Relaxed structures from a DFT study of interstitial Ru in RuAl (Pm-3m)

They can include metastable forms and reference structures, such as a clean host or a free molecule. Learned potentials proposed many of the starting structures, and made any amorphous part.

A periodic cell (Al54Ru55), relaxed in r2SCAN:
109
Lattice="8.9491 8.9491 0 8.9491 0 8.9491 8.9491 -8.9491 0" pbc="T T T"
Ru 8.95 -2.962 0.015
Ru 5.977 2.983 0.007
Ru 11.922 2.982 0.007
Ru 8.949 8.927 0.015
Ru 8.95 -5.966 0.178
Al 10.64 -7.545 1.288
Al 7.259 -4.388 1.288
Al 10.64 -4.388 1.288
Al 16.208 1.404 1.288
Al 16.294 -1.545 1.374
Al 7.345 -1.439 1.374
Al 10.554 -1.439 1.374
Al 10.554 7.404 1.374
Al 13.409 -4.491 1.512
Al 4.475 -1.492 1.5
Al 13.424 -1.492 1.5
Al 4.46 1.507 1.512
Al 7.464 1.495 1.494
Al 10.435 1.495 1.494
Al 13.439 1.507 1.512
Al 7.464 4.47 1.494
Al 10.435 4.47 1.494
Al 13.439 4.458 1.512
Ru 11.75 -5.966 2.979
Ru 14.901 -5.967 2.979
Ru 8.949 -4.846 2.979
Ru 5.986 -2.962 2.979
Ru 11.913 -2.962 2.979
Ru 14.904 -3.005 2.979
Ru 17.899 -2.914 2.979
Ru 8.95 -2.552 2.979
Ru 17.899 -0.432 2.979
Ru 8.95 -0.07 2.979
Ru 5.955 0.021 2.979
Ru 11.944 0.021 2.979
Ru 14.935 -0.022 2.979
Ru 17.899 1.862 2.979
Ru 8.95 2.982 2.979
Ru 11.947 2.983 2.979
Ru 15.098 2.983 2.979
Ru 11.944 5.944 2.979
Ru 11.913 8.927 2.979
Al 13.409 -7.442 4.446
Al 13.409 -4.491 4.446
Al 13.439 1.507 4.446
Al 13.439 4.458 4.446
Al 16.413 -4.479 4.464
Al 13.424 -1.492 4.458
Al 7.464 1.495 4.464
Al 10.435 1.495 4.464
Al 10.435 4.47 4.464
Al 13.424 7.457 4.458
Al 16.294 -1.545 4.584
Al 19.503 -1.545 4.584
Al 7.345 -1.439 4.584
Al 10.554 -1.439 4.584
Al 10.64 -4.388 4.67
Al 16.208 1.404 4.67
Al 19.589 1.404 4.67
Al 16.208 4.561 4.67
Ru 17.899 2.982 5.78
Ru 8.95 -2.962 5.943
Ru 17.899 -0.022 5.943
Ru 14.896 -8.907 5.982
Ru 11.977 -5.967 6.007
Ru 14.927 -5.967 5.951
Ru 17.899 -5.967 5.976
Ru 14.896 -3.026 5.982
Ru 17.899 -3.006 5.974
Ru 11.992 -2.95 6.021
Ru 8.95 0.021 5.974
Ru 11.952 0.042 5.982
Ru 14.857 -0.034 6.021
Ru 20.941 -0.034 6.021
Ru 11.922 2.982 5.951
Ru 14.871 2.982 6.007
Ru 11.952 5.923 5.982
Ru 14.856 6 6.021
Al 16.431 1.507 7.438
Al 19.366 1.507 7.438
Al 16.431 4.458 7.438
Al 19.366 4.458 7.438
Al 16.431 -7.442 7.469
Al 13.424 -4.501 7.454
Al 16.431 -4.491 7.469
Al 19.366 -4.491 7.469
Al 10.429 -1.492 7.454
Al 13.424 -1.492 7.454
Al 16.419 -1.492 7.454
Al 19.378 -1.492 7.454
Al 22.373 -1.492 7.454
Al 10.417 1.507 7.469
Al 13.424 1.517 7.454
Al 22.373 1.517 7.454
Al 13.424 4.448 7.454
Al 16.419 7.457 7.454
Ru 14.871 -5.967 8.9
Ru 11.952 -3.026 8.925
Ru 14.856 -2.95 8.886
Ru 20.941 -2.95 8.886
Ru 11.992 -0.035 8.886
Ru 14.896 0.042 8.925
Ru 17.899 0.021 8.933
Ru 20.901 0.042 8.925
Ru 23.806 -0.034 8.886
Ru 11.977 2.982 8.9
Ru 17.899 2.982 8.931
Ru 14.896 5.923 8.925
Ru 17.899 5.944 8.933

A periodic cell (Al54Ru55), relaxed in r2SCAN:
109
Lattice="8.9491 8.9491 0 8.9491 0 8.9491 8.9491 -8.9491 0" pbc="T T T"
Ru 8.949 -5.931 0.017
Ru 5.977 0.013 0.008
Ru 11.921 0.013 0.008
Ru 8.949 5.958 0.017
Ru 17.898 0.013 0.18
Al 10.64 -7.357 1.29
Al 16.207 -1.565 1.29
Al 16.207 1.592 1.29
Al 10.64 7.383 1.29
Al 7.344 -4.408 1.376
Al 10.554 -4.408 1.376
Al 7.345 4.435 1.376
Al 10.554 4.435 1.376
Al 13.424 -4.461 1.501
Al 4.459 -1.462 1.513
Al 7.464 -1.474 1.495
Al 10.434 -1.474 1.495
Al 13.439 -1.462 1.513
Al 4.459 1.489 1.513
Al 7.464 1.501 1.495
Al 10.434 1.501 1.495
Al 13.439 1.489 1.513
Al 13.423 4.488 1.501
Ru 11.913 -5.931 2.981
Ru 8.949 -5.521 2.981
Ru 8.949 -3.04 2.981
Ru 14.934 -2.992 2.981
Ru 5.954 -2.948 2.981
Ru 11.944 -2.948 2.981
Ru 17.898 -1.107 2.981
Ru 5.952 0.013 2.981
Ru 8.949 0.013 2.981
Ru 11.946 0.013 2.981
Ru 15.097 0.013 2.981
Ru 20.699 0.013 2.981
Ru 17.898 1.134 2.981
Ru 5.954 2.974 2.981
Ru 11.944 2.974 2.981
Ru 14.934 3.018 2.981
Ru 8.949 3.066 2.981
Ru 8.949 5.548 2.981
Ru 11.913 5.958 2.981
Al 13.408 -7.46 4.448
Al 13.439 -1.462 4.448
Al 13.439 1.489 4.448
Al 13.408 7.487 4.448
Al 13.424 -4.461 4.46
Al 7.464 -1.474 4.466
Al 10.434 -1.474 4.466
Al 7.464 1.501 4.466
Al 10.434 1.501 4.466
Al 13.424 4.488 4.46
Al 16.294 -4.515 4.585
Al 10.554 -4.408 4.585
Al 10.554 4.435 4.585
Al 16.294 4.541 4.585
Al 16.207 -1.565 4.671
Al 19.589 -1.565 4.671
Al 16.207 1.592 4.671
Al 19.589 1.592 4.671
Ru 17.898 0.013 5.782
Ru 17.898 -2.992 5.944
Ru 17.898 3.018 5.944
Ru 14.895 -5.995 5.984
Ru 11.991 -5.919 6.023
Ru 14.856 -3.004 6.023
Ru 8.949 -2.948 5.976
Ru 11.952 -2.927 5.983
Ru 5.977 0.013 5.953
Ru 8.949 0.013 5.978
Ru 11.921 0.013 5.953
Ru 14.87 0.013 6.008
Ru 20.926 0.013 6.008
Ru 8.949 2.974 5.976
Ru 11.952 2.954 5.984
Ru 14.856 3.03 6.023
Ru 11.991 5.946 6.023
Ru 14.895 6.022 5.983
Al 16.431 -1.462 7.44
Al 19.366 -1.462 7.44
Al 16.431 1.488 7.44
Al 19.366 1.489 7.44
Al 16.431 -7.46 7.471
Al 13.424 -4.461 7.455
Al 16.419 -4.461 7.455
Al 19.378 -4.461 7.455
Al 10.416 -1.462 7.471
Al 13.424 -1.452 7.455
Al 22.373 -1.452 7.455
Al 10.416 1.489 7.471
Al 13.424 1.479 7.455
Al 22.373 1.479 7.455
Al 13.424 4.488 7.455
Al 16.419 4.488 7.455
Al 19.378 4.488 7.455
Al 16.431 7.487 7.471
Ru 14.856 -5.919 8.888
Ru 11.991 -3.004 8.887
Ru 14.895 -2.927 8.927
Ru 17.898 -2.948 8.935
Ru 20.901 -2.927 8.927
Ru 11.977 0.013 8.902
Ru 17.898 0.013 8.932
Ru 23.82 0.013 8.902
Ru 11.991 3.03 8.887
Ru 14.895 2.954 8.927
Ru 17.898 2.974 8.935
Ru 20.901 2.954 8.927
Ru 14.856 5.946 8.888
